Relaxed surfaces of Nb3Ag (Pm-3n)

Miller indices refer to the conventional cell with roughly a = 5.2 Å. A slab's termination, or an adsorbate's site, needn't be the most stable one. Unless it was free, the lattice is the bulk crystal's, which may come from another functional.

A (211) slab (8 Ag and 24 Nb atoms), relaxed in r2SCAN:
32
Lattice="7.3886 0 0 0 9.0491 0 0 0 22.2452" pbc="T T F"
Nb 0.957 2.481 7.683
Nb 6.431 7.006 7.683
Ag 3.745 1.353 7.843
Ag 3.644 5.877 7.843
Nb 5.746 3.556 8.028
Nb 1.642 8.081 8.028
Nb 6.613 0.785 8.603
Nb 0.775 5.309 8.603
Nb 2.754 3.663 9.398
Nb 4.635 8.187 9.398
Nb 1.798 0.767 9.978
Nb 5.591 5.291 9.978
Ag 0.027 3.05 10.283
Ag 7.362 7.574 10.283
Nb 4.686 2.255 10.499
Nb 2.703 6.78 10.499
Nb 6.397 0.761 11.746
Nb 0.991 5.286 11.746
Ag 3.721 4.491 11.962
Ag 3.667 9.016 11.962
Nb 1.897 2.25 12.267
Nb 5.492 6.774 12.267
Nb 6.448 3.878 12.848
Nb 0.941 8.403 12.848
Nb 4.47 2.232 13.642
Nb 2.919 6.756 13.642
Nb 2.052 3.985 14.218
Nb 5.337 8.51 14.218
Ag 7.338 1.664 14.402
Ag 0.051 6.188 14.402
Nb 2.737 0.535 14.562
Nb 4.652 5.06 14.562

A (211) slab with O added as an adsorbate (8 Ag, 24 Nb and 1 O atoms), relaxed in r2SCAN with the first 16 atoms held:
33
Lattice="7.3886 0 0 0 9.0491 0 0 0 22.2452" pbc="T T F"
Nb 0.957 2.481 6.433
Nb 6.431 7.006 6.433
Ag 3.745 1.353 6.593
Ag 3.644 5.877 6.593
Nb 5.746 3.556 6.778
Nb 1.643 8.081 6.778
Nb 6.613 0.785 7.353
Nb 0.775 5.309 7.353
Nb 2.754 3.663 8.147
Nb 4.635 8.188 8.147
Nb 1.798 0.767 8.728
Nb 5.591 5.291 8.728
Ag 0.027 3.05 9.033
Ag 7.362 7.574 9.033
Nb 4.686 2.255 9.249
Nb 2.703 6.78 9.249
Nb 6.407 0.779 10.5
Nb 0.981 5.29 10.467
Ag 3.678 9.033 10.724
Ag 3.723 4.473 10.754
Nb 1.903 2.247 11.037
Nb 5.497 6.794 11.01
Nb 6.435 3.812 11.564
Nb 0.934 8.388 11.59
Nb 2.914 6.728 12.343
Nb 4.394 2.211 12.505
Nb 1.959 4.018 13.033
Nb 5.351 8.481 12.988
Ag 0.09 6.181 13.139
Ag 7.336 1.652 13.163
Nb 2.673 0.356 13.318
Nb 4.827 5.152 13.317
O 3.718 3.571 13.898
